Relaxed structures from a DFT study of a free-standing (-201) film of 6 cation layers cut from β (C2/m) Ga2O3; indexed on a 12.2 × 3.0 × 5.8 Å cell, 2×1 cell, with 1 NH3 taken up on each face per 45 Å² cell

They can include metastable forms, forms that only their symmetry keeps from distorting, and reference structures, such as a clean host or a free molecule. Many lattices were held, and may come from another functional. Learned potentials proposed many of the starting structures, and made any amorphous part.

A film (24 Ga, 6 H, 2 N and 36 O atoms), relaxed in r2SCAN+rVV10:
68
Lattice="6.0842 0 0 1.521 7.3714 0 0 0 31.8" pbc="T T F"
H 6.106 4.759 7.01
H 6.119 3.269 7.701
N 6.113 4.266 7.897
O 3.075 5.621 9.042
H 2.876 0.912 9.274
Ga 1.44 4.847 9.251
Ga 4.694 4.819 9.258
O 6.099 5.899 9.851
O 2.997 0.853 10.226
O 4.563 3.248 10.186
O 1.549 3.288 10.213
O 6.145 0.809 10.303
Ga 6.094 2.539 11.142
Ga 3.059 2.63 11.221
Ga 6.16 7.269 11.163
Ga 1.473 0.003 11.311
O 4.538 6.54 12.084
O 4.517 1.613 12.234
O 1.54 6.514 12.233
O 1.576 1.678 12.305
O 6.073 4.038 12.43
O 3.061 4.085 12.455
Ga 1.511 4.874 13.031
Ga 4.581 4.951 13.007
Ga 4.562 1.519 14.086
Ga 1.53 1.534 14.155
O 3.059 2.382 14.717
O 6.076 2.375 14.704
O 3.046 7.201 14.841
O 6.086 7.209 14.833
O 1.521 4.796 14.899
O 4.573 4.822 14.881
Ga 3.048 3.868 15.942
Ga 6.089 3.864 15.946
Ga 1.523 6.56 15.865
Ga 4.566 6.556 15.869
O 3.04 5.602 16.93
O 6.093 5.627 16.911
O 1.527 3.212 16.976
O 4.567 3.224 16.971
O 3.035 0.67 17.096
O 6.097 0.677 17.108
Ga 1.529 1.531 17.722
Ga 4.562 1.522 17.661
Ga 3.031 5.471 18.804
Ga 6.101 5.547 18.779
O 4.551 6.336 19.358
O 1.538 6.383 19.383
O 4.514 1.375 19.51
O 1.571 1.435 19.574
O 6.069 3.906 19.574
O 3.073 3.879 19.724
Ga 4.616 3.055 20.511
Ga 3.031 0.421 20.589
Ga 1.45 3.149 20.639
Ga 6.078 0.513 20.668
O 6.031 2.241 21.509
O 3.089 2.195 21.585
O 6.061 7.135 21.6
O 3.047 7.174 21.625
O 1.511 4.518 21.949
H 3.202 2.133 22.538
Ga 2.916 5.595 22.538
Ga 6.17 5.568 22.547
O 4.535 4.782 22.721
N 1.498 6.138 23.909
H 1.492 7.133 24.115
H 1.505 5.635 24.79

A film (24 Ga, 6 H, 2 N and 36 O atoms), relaxed in r2SCAN+rVV10:
68
Lattice="6.0842 0 0 1.521 7.3714 0 0 0 31.7" pbc="T T F"
H 3.056 4.787 6.984
H 3.07 3.287 7.655
N 3.063 4.281 7.864
O 6.111 5.639 9.072
H 5.931 0.902 9.229
Ga 1.646 4.818 9.24
Ga 4.476 4.845 9.229
O 3.052 5.89 9.83
O 1.516 3.233 10.141
O 6.038 0.84 10.183
O 4.587 3.272 10.164
O 3.094 0.795 10.258
Ga 3.049 2.522 11.098
Ga 3.114 7.261 11.138
Ga 6.095 2.613 11.178
Ga 6.032 7.349 11.248
O 1.489 6.529 12.049
O 1.471 1.602 12.195
O 4.583 6.503 12.196
O 4.614 1.66 12.254
O 3.027 4.025 12.384
O 6.098 4.072 12.407
Ga 1.533 4.935 12.965
Ga 4.549 4.86 12.987
Ga 1.514 1.5 14.048
Ga 4.569 1.518 14.101
O 3.03 2.356 14.657
O 6.096 2.367 14.671
O 1.523 4.804 14.839
O 3.039 7.182 14.774
O 6.085 7.196 14.814
O 4.562 4.78 14.854
Ga 1.526 6.539 15.825
Ga 4.556 6.541 15.818
Ga 3.042 3.842 15.899
Ga 6.086 3.852 15.903
O 1.521 3.213 16.936
O 4.564 3.181 16.916
O 3.051 5.603 16.861
O 6.073 5.59 16.893
O 3.026 0.653 17.07
O 6.1 0.651 17.051
Ga 4.567 1.487 17.627
Ga 1.516 1.527 17.669
Ga 3.062 5.518 18.725
Ga 6.059 5.47 18.77
O 1.518 6.312 19.304
O 4.562 6.368 19.367
O 1.465 1.414 19.522
O 4.617 1.355 19.472
O 3.071 3.875 19.51
O 6.04 3.867 19.67
Ga 6.093 0.416 20.524
Ga 4.509 3.033 20.469
Ga 1.592 3.133 20.571
Ga 3.045 0.483 20.66
O 3.085 2.223 21.458
O 6.042 2.19 21.535
O 3.026 7.142 21.586
O 6.116 7.144 21.577
O 1.538 4.507 21.872
H 5.934 2.133 22.489
Ga 2.953 5.55 22.496
Ga 6.213 5.563 22.48
O 4.588 4.76 22.648
N 1.54 6.031 23.892
H 1.545 6.995 24.211
H 1.534 5.438 24.716

A film (24 Ga, 6 H, 2 N and 36 O atoms), relaxed in r2SCAN+rVV10:
68
Lattice="6.0842 0 0 1.521 7.3714 0 0 0 31.7" pbc="T T F"
H 6.068 4.923 6.982
H 6.056 3.37 7.498
N 6.062 4.336 7.81
O 3.015 5.607 9.028
H 6.24 0.87 9.221
Ga 1.39 4.811 9.217
Ga 4.649 4.825 9.201
O 6.065 5.871 9.826
O 1.488 3.236 10.132
O 4.578 3.238 10.123
O 6.126 0.817 10.173
O 2.996 0.784 10.25
Ga 3.038 2.526 11.047
Ga 6.012 7.243 11.13
Ga 6.074 2.592 11.183
Ga 3.096 7.35 11.248
O 1.563 6.509 12.035
O 4.619 1.592 12.184
O 1.466 1.654 12.239
O 4.537 6.503 12.195
O 3.042 4.01 12.344
O 6.087 4.067 12.404
Ga 1.545 4.908 12.94
Ga 4.543 4.86 12.982
Ga 4.57 1.489 14.037
Ga 1.516 1.52 14.086
O 3.057 2.356 14.64
O 6.07 2.362 14.66
O 1.529 4.793 14.819
O 4.558 4.781 14.846
O 3.041 7.19 14.777
O 6.086 7.182 14.789
Ga 1.526 6.532 15.81
Ga 4.558 6.541 15.808
Ga 3.049 3.839 15.889
Ga 6.081 3.848 15.888
O 1.521 3.198 16.908
O 4.566 3.19 16.92
O 3.049 5.598 16.851
O 6.077 5.587 16.879
O 6.1 0.647 17.037
O 3.029 0.652 17.057
Ga 4.57 1.488 17.609
Ga 1.516 1.52 17.66
Ga 3.062 5.518 18.715
Ga 6.059 5.472 18.757
O 1.517 6.312 19.292
O 4.562 6.369 19.353
O 1.465 1.416 19.513
O 4.618 1.353 19.456
O 3.067 3.876 19.502
O 6.041 3.871 19.663
Ga 4.508 3.027 20.447
Ga 6.094 0.415 20.513
Ga 3.044 0.482 20.65
Ga 1.591 3.137 20.569
O 3.088 2.224 21.447
O 6.041 2.191 21.524
O 3.026 7.141 21.574
O 6.116 7.143 21.563
O 1.538 4.51 21.874
H 5.926 2.138 22.476
Ga 2.953 5.556 22.499
Ga 6.213 5.57 22.483
O 4.588 4.777 22.678
N 1.54 6.048 23.888
H 1.546 7.014 24.198
H 1.534 5.462 24.718
